Relaxed crystal structures

Tl2Sc3Zr2N4 (P-3m1), relaxed in r2SCAN:
{"group": "P-3m1", "cell": {"a": 3.243, "c": 17.853}, "sites": [["Sc", "1a", 0, 0, 0], ["N", "2d", "1/3", "2/3", 0.0722], ["Sc", "2d", "2/3", "1/3", 0.1431], ["N", "2c", 0, 0, 0.2173], ["Zr", "2d", "1/3", "2/3", 0.2873], ["Tl", "2d", "2/3", "1/3", 0.4271]]}

TlSc3Zr2N4 (P63/mmc), relaxed in r2SCAN:
{"group": "P6_3/mmc", "cell": {"a": 3.231, "c": 30.605}, "sites": [["Sc", "2a", 0, 0, 0], ["N", "4f", "1/3", "2/3", 0.0422], ["Sc", "4f", "2/3", "1/3", 0.0835], ["N", "4e", 0, 0, 0.1275], ["Zr", "4f", "1/3", "2/3", 0.1675], ["Tl", "2d", "2/3", "1/3", 0.25]]}

KSc4Zr3N8 (R-3m), relaxed in r2SCAN:
{"group": "R-3m", "cell": {"a": 3.233, "c": 66.285}, "sites": [["Zr", "3a", 0, 0, 0], ["N", "6c", 0, 0, 0.6863], ["Sc", "6c", 0, 0, 0.3731], ["N", "6c", 0, 0, 0.0588], ["Sc", "6c", 0, 0, 0.7451], ["N", "6c", 0, 0, 0.4309], ["Zr", "6c", 0, 0, 0.1195], ["N", "6c", 0, 0, 0.8012], ["K", "3b", 0, 0, 0.5]]}

RbSc4Zr3N8 (R-3m), relaxed in r2SCAN:
{"group": "R-3m", "cell": {"a": 3.238, "c": 67.19}, "sites": [["Zr", "3a", 0, 0, 0], ["N", "6c", 0, 0, 0.686], ["Sc", "6c", 0, 0, 0.3725], ["N", "6c", 0, 0, 0.058], ["Sc", "6c", 0, 0, 0.7439], ["N", "6c", 0, 0, 0.4296], ["Zr", "6c", 0, 0, 0.1178], ["N", "6c", 0, 0, 0.7992], ["Rb", "3b", 0, 0, 0.5]]}

CsSc4Zr3N8 (R-3m), relaxed in r2SCAN:
{"group": "R-3m", "cell": {"a": 3.254, "c": 68.099}, "sites": [["Zr", "3a", 0, 0, 0], ["N", "6c", 0, 0, 0.6857], ["Sc", "6c", 0, 0, 0.3719], ["N", "6c", 0, 0, 0.0571], ["Sc", "6c", 0, 0, 0.7428], ["N", "6c", 0, 0, 0.4281], ["Zr", "6c", 0, 0, 0.116], ["N", "6c", 0, 0, 0.7971], ["Cs", "3b", 0, 0, 0.5]]}

CsKSc8Zr6N16 (P2/m), relaxed in r2SCAN:
{"group": "P2/m", "cell": {"a": 5.609, "b": 3.244, "c": 22.56, "beta": 94.9}, "sites": [["Zr", "1a", 0, 0, 0], ["Zr", "1e", 0.5, 0.5, 0], ["N", "2m", 0.6863, 0, 0.0578], ["N", "2n", 0.1865, 0.5, 0.0578], ["Sc", "2m", 0.3735, 0, 0.1171], ["Sc", "2n", 0.8735, 0.5, 0.1171], ["N", "2m", 0.0592, 0, 0.1731], ["N", "2n", 0.5596, 0.5, 0.1732], ["Sc", "2m", 0.7461, 0, 0.231], ["Sc", "2n", 0.246, 0.5, 0.231], ["N", "2m", 0.4311, 0, 0.2875], ["N", "2n", 0.933, 0.5, 0.2875], ["Zr", "2m", 0.1221, 0, 0.3518], ["Zr", "2n", 0.6207, 0.5, 0.3521], ["N", "2m", 0.8017, 0, 0.3952], ["N", "2n", 0.3039, 0.5, 0.3968], ["K", "1g", 0.5, 0, 0.5], ["Cs", "1f", 0, 0.5, 0.5]]}

CsKYSc8Zr5N16 (P2/m), relaxed in r2SCAN:
{"group": "P2/m", "cell": {"a": 5.64, "b": 3.258, "c": 22.633, "beta": 94.86}, "sites": [["Zr", "1a", 0, 0, 0], ["Y", "1e", 0.5, 0.5, 0], ["N", "2m", 0.7008, 0, 0.0609], ["N", "2n", 0.1772, 0.5, 0.0591], ["Sc", "2m", 0.3736, 0, 0.1192], ["Sc", "2n", 0.8758, 0.5, 0.1186], ["N", "2m", 0.0632, 0, 0.175], ["N", "2n", 0.5591, 0.5, 0.1744], ["Sc", "2m", 0.7473, 0, 0.2322], ["Sc", "2n", 0.2472, 0.5, 0.2323], ["N", "2m", 0.4328, 0, 0.2886], ["N", "2n", 0.9336, 0.5, 0.2884], ["Zr", "2m", 0.1226, 0, 0.3525], ["Zr", "2n", 0.6212, 0.5, 0.3528], ["N", "2m", 0.8024, 0, 0.3954], ["N", "2n", 0.3042, 0.5, 0.397], ["K", "1g", 0.5, 0, 0.5], ["Cs", "1f", 0, 0.5, 0.5]]}

RbSc4Zr3N8 (P63/mmc), relaxed in r2SCAN:
{"group": "P6_3/mmc", "cell": {"a": 3.238, "c": 44.779}, "sites": [["Zr", "2a", 0, 0, 0], ["N", "4f", "1/3", "2/3", 0.029], ["Sc", "4f", "2/3", "1/3", 0.0588], ["N", "4e", 0, 0, 0.087], ["Sc", "4f", "1/3", "2/3", 0.116], ["N", "4f", "2/3", "1/3", 0.1444], ["Zr", "4e", 0, 0, 0.1767], ["N", "4f", "1/3", "2/3", 0.1989], ["Rb", "2d", "2/3", "1/3", 0.25]]}

RbSc4Zr3N8 (P2/m), relaxed in r2SCAN:
{"group": "P2/m", "cell": {"a": 5.606, "b": 3.238, "c": 22.477, "beta": 94.76}, "sites": [["Sc", "1a", 0, 0, 0], ["Sc", "1e", 0.5, 0.5, 0], ["N", "2m", 0.6841, 0, 0.0583], ["N", "2n", 0.1872, 0.5, 0.0583], ["Zr", "2m", 0.3717, 0, 0.1156], ["Sc", "2n", 0.8721, 0.5, 0.1156], ["N", "2m", 0.06, 0, 0.1733], ["N", "2n", 0.5566, 0.5, 0.1733], ["Sc", "2m", 0.7454, 0, 0.2318], ["Sc", "2n", 0.2428, 0.5, 0.2326], ["N", "2m", 0.4298, 0, 0.2886], ["N", "2n", 0.9298, 0.5, 0.2885], ["Zr", "2m", 0.1179, 0, 0.3534], ["Zr", "2n", 0.618, 0.5, 0.3533], ["N", "2m", 0.7993, 0, 0.3977], ["N", "2n", 0.2994, 0.5, 0.3978], ["Rb", "1g", 0.5, 0, 0.5], ["Rb", "1f", 0, 0.5, 0.5]]}

RbSc4Zr3N8 (C2/m), relaxed in r2SCAN:
{"group": "C2/m", "cell": {"a": 5.608, "b": 9.712, "c": 22.478, "beta": 94.76}, "sites": [["Zr", "2a", 0, 0, 0], ["Sc", "4g", 0, 0.3322, 0], ["N", "4i", 0.6866, 0, 0.0581], ["N", "8j", 0.6862, 0.3347, 0.0581], ["Zr", "4i", 0.3743, 0, 0.1164], ["Sc", "8j", 0.372, 0.3329, 0.1161], ["N", "4i", 0.0612, 0, 0.1735], ["N", "8j", 0.0567, 0.3347, 0.1734], ["Sc", "4i", 0.7462, 0, 0.2321], ["Sc", "8j", 0.7438, 0.3329, 0.2321], ["N", "4i", 0.4298, 0, 0.2887], ["N", "8j", 0.4297, 0.3333, 0.2885], ["Zr", "4i", 0.1184, 0, 0.3534], ["Zr", "8j", 0.1179, 0.3335, 0.3533], ["N", "4i", 0.7994, 0, 0.3977], ["N", "8j", 0.7993, 0.3333, 0.3977], ["Rb", "2d", 0.5, 0, 0.5], ["Rb", "4h", 0.5, 0.3333, 0.5]]}
